Relaxed surfaces of SrCa3Sn2Pb2Po6Te2 (Fmmm)

Miller indices refer to the conventional cell with roughly a = 13.1 Å, b = 13.1 Å, c = 13.1 Å. A slab's termination, or an adsorbate's site, needn't be the most stable one. Unless it was free, the lattice is the bulk crystal's, which may come from another functional.

A (100) slab (6 Ca, 4 Pb, 12 Po, 4 Sn, 2 Sr and 4 Te atoms), relaxed in r2SCAN+rVV10 with the first 16 atoms held:
32
Lattice="9.2369 0 0 -0.0085 9.2369 0 0 0 25.2867" pbc="T T F"
Sr 0 0 11.036
Ca 4.618 0 11.036
Te 2.348 2.35 11.036
Po 6.884 2.351 11.036
Ca -0.004 4.618 11.036
Ca 4.614 4.618 11.036
Po 2.344 6.886 11.036
Te 6.881 6.887 11.036
Po 4.618 0 14.311
Pb 2.307 2.309 14.311
Sn 6.926 2.309 14.311
Po -0.004 4.618 14.311
Po 4.614 4.618 14.25
Sn 2.303 6.928 14.311
Pb 6.921 6.928 14.311
Po 0 0 14.372
Po 0 0 7.665
Po 4.618 0 7.807
Po -0.004 4.618 7.807
Po 4.614 4.618 7.771
Pb 2.308 2.311 7.968
Sn 6.925 2.31 7.977
Sn 2.303 6.927 7.977
Pb 6.92 6.926 7.968
Ca 4.618 0 17.431
Ca -0.004 4.618 17.431
Ca 0 0 17.479
Sr 4.614 4.618 17.526
Te 2.264 2.266 17.611
Po 6.969 2.265 17.621
Po 2.259 6.972 17.621
Te 6.965 6.971 17.611

A (100) slab (6 Ca, 4 Pb, 12 Po, 4 Sn, 2 Sr and 4 Te atoms), relaxed in r2SCAN+rVV10 with the first 8 atoms held:
32
Lattice="9.2369 0 0 -0.0085 9.2369 0 0 0 28.5009" pbc="T T F"
Po 4.614 4.618 14.189
Po 0 0 14.311
Po 4.618 0 14.25
Pb 2.307 2.309 14.25
Sn 6.926 2.309 14.25
Po -0.004 4.618 14.25
Sn 2.303 6.928 14.25
Pb 6.921 6.928 14.25
Po 0.021 4.684 7.725
Po 4.627 4.663 7.652
Pb 2.322 2.669 7.758
Sn 2.339 6.566 7.778
Te 2.389 2.294 10.831
Ca -0.004 4.63 10.911
Ca 4.658 4.623 10.857
Po 2.386 6.921 10.859
Sr 9.206 9.224 11.011
Po 6.904 2.335 11.084
Te 6.895 6.914 11.079
Ca 4.693 9.222 11.121
Te 2.28 2.295 17.422
Ca 0.079 4.604 17.38
Po 2.281 6.954 17.417
Sr 4.592 4.606 17.49
Ca 0.043 0.004 17.644
Ca 4.619 0.011 17.59
Po 7.008 2.302 17.642
Te 7.003 6.913 17.67
Sn 6.961 1.947 20.723
Pb 6.936 7.288 20.743
Po 0.013 0.045 20.848
Po 4.644 0.066 20.776

A (001) slab (6 Ca, 4 Pb, 12 Po, 4 Sn, 2 Sr and 4 Te atoms), relaxed in r2SCAN+rVV10 with the first 16 atoms held:
32
Lattice="9.2482 0 0 -0.0311 9.2481 0 0 0 25.2603" pbc="T T F"
Sr 0 0 11.026
Pb 4.624 0 11.026
Te 2.345 2.353 11.026
Po 6.885 2.355 11.026
Pb -0.016 4.624 11.026
Ca 4.609 4.624 11.026
Po 2.332 6.893 11.026
Te 6.872 6.896 11.026
Po 4.609 4.624 14.234
Po 4.624 0 14.293
Ca 2.304 2.312 14.293
Sn 6.928 2.312 14.293
Po -0.016 4.624 14.293
Sn 2.289 6.936 14.293
Ca 6.913 6.936 14.293
Po 0 0 14.352
Po 0 0 7.633
Po 4.609 4.624 7.735
Po 4.624 0 7.796
Po -0.016 4.624 7.796
Ca 2.309 2.317 7.952
Sn 6.928 2.312 7.985
Sn 2.289 6.936 7.985
Ca 6.908 6.931 7.952
Pb 4.624 0 17.384
Pb -0.016 4.624 17.384
Ca 0 0 17.455
Te 2.259 2.267 17.487
Po 6.974 2.267 17.501
Sr 4.609 4.624 17.52
Po 2.243 6.981 17.501
Te 6.958 6.981 17.487

A (010) slab (6 Ca, 4 Pb, 12 Po, 4 Sn, 2 Sr and 4 Te atoms), relaxed in r2SCAN+rVV10 with the first 16 atoms held:
32
Lattice="9.2525 0 0 -0.0226 9.2524 0 0 0 25.2499" pbc="T T F"
Te 4.615 4.626 10.907
Te 0 0 11.021
Po 4.626 0 10.964
Ca 2.307 2.313 10.964
Pb 6.934 2.313 10.964
Po -0.011 4.626 10.964
Pb 2.296 6.939 10.964
Ca 6.922 6.939 10.964
Ca 0 0 14.228
Sn 4.626 0 14.228
Po 2.266 2.272 14.228
Po 6.977 2.27 14.228
Sn -0.011 4.626 14.228
Sr 4.615 4.626 14.228
Po 2.253 6.982 14.228
Po 6.964 6.981 14.228
Po 2.353 2.359 7.701
Po 6.888 2.359 7.714
Po 2.342 6.894 7.714
Po 6.877 6.894 7.701
Sr 0 0 7.791
Sn 4.626 0 7.932
Sn -0.011 4.626 7.932
Ca 4.615 4.626 7.865
Pb 6.934 2.313 17.33
Pb 2.296 6.94 17.33
Te 0 0 17.445
Po 4.626 0 17.411
Ca 2.302 2.307 17.36
Po -0.011 4.626 17.411
Ca 6.928 6.945 17.36
Te 4.615 4.626 17.55

A (101) slab (9 Ca, 6 Pb, 18 Po, 6 Sn, 3 Sr and 6 Te atoms), relaxed in r2SCAN+rVV10 with the first 24 atoms held:
48
Lattice="9.2525 0 0 0 13.0569 0 0 0 29.2786" pbc="T T F"
Sn 0.011 0 12.326
Ca 4.638 0 12.326
Te 4.638 3.207 12.326
Po 0.011 3.264 12.326
Sn 0.011 6.528 12.326
Sr 4.638 6.528 12.326
Po 0.011 9.793 12.326
Te 4.638 9.85 12.326
Po 2.371 0 14.598
Po 6.913 0 14.596
Ca 2.33 3.264 14.639
Pb 6.956 3.264 14.639
Ca 2.33 9.793 14.639
Pb 6.956 9.793 14.639
Po 2.289 6.528 14.681
Po 6.999 6.528 14.682
Sr 0.023 0 16.952
Sn 4.649 0 16.952
Te 0.023 3.321 16.952
Po 4.649 3.264 16.952
Ca 0.023 6.528 16.952
Sn 4.649 6.528 16.952
Te 0.023 9.735 16.952
Po 4.649 9.793 16.952
Te 9.012 3.34 7.731
Te 9.012 9.717 7.731
Sr 9.185 0 7.887
Ca 9.179 6.528 8.007
Pb 1.968 3.267 9.921
Pb 1.968 9.789 9.921
Po 2.263 6.528 9.986
Po 6.899 6.528 10.009
Po 2.315 0 10.056
Po 6.847 0 10.065
Ca 6.968 3.263 10.159
Ca 6.968 9.794 10.159
Ca 7.072 3.27 19.127
Ca 7.072 9.787 19.127
Po 6.807 0 19.347
Po 2.385 6.528 19.297
Po 6.872 6.528 19.264
Po 2.442 0 19.39
Pb 1.948 3.266 19.365
Pb 1.948 9.791 19.365
Sn 9.236 0 21.136
Sn 9.24 6.528 21.118
Po 9.088 3.267 21.575
Po 9.088 9.79 21.575
